Relaxed point defects in BeCr4B4 (C2/m)

Each is one defect in a periodic cell, named by the atoms that it adds and removes. Nearby atoms may have rearranged, and its site needn't be the most stable one. Unless it was free, the lattice is the bulk crystal's, which may come from another functional.

One interstitial H atom (B16Be4Cr16H, net moment 0.1 μB), relaxed in r2SCAN with the lattice free:
37
Lattice="0.0001 -6.0166 0.0117 2.44 -12.0206 -6.39 7.7566 3.0081 0.0197" pbc="T T T"
Cr 4.049 -13.535 -5.353
B 5.628 -12.032 -5.388
Cr 4.046 -10.52 -5.356
B 9.497 -10.529 -5.372
B 5.624 -9.024 -5.39
B 9.496 -7.518 -5.382
Cr 7.929 -12.027 -5.342
Cr 7.926 -9.018 -5.35
Cr 2.351 -12.029 -3.93
B 4.645 -12.033 -3.93
Cr 6.248 -10.521 -3.904
B 8.485 -10.535 -3.906
Cr 2.364 -9.024 -3.916
B 4.623 -9.028 -3.927
Cr 6.246 -7.517 -3.91
B 8.484 -7.52 -3.914
Cr 4.026 -7.562 -2.491
B 1.729 -7.548 -2.48
H 3.192 -6.027 -2.47
B 5.658 -6.017 -2.473
Cr 7.879 -6.026 -2.479
B 1.727 -4.485 -2.49
Cr 4.028 -4.489 -2.491
B 5.658 -3.008 -2.479
Cr 7.889 -3.014 -2.484
B 0.747 -7.528 -1.013
Cr 2.306 -6.02 -1.018
B 4.671 -6.021 -0.986
B 0.747 -4.512 -1.016
Cr 6.209 -4.517 -1.031
Cr 2.329 -3.017 -1.045
B 4.641 -3.011 -1.007
Cr 6.209 -1.516 -1.039
Be 0.026 -6.024 -0.005
Be 3.912 -4.519 0.005
Be 0.025 -3.015 -0.008
Be 3.91 -1.513 -0.002
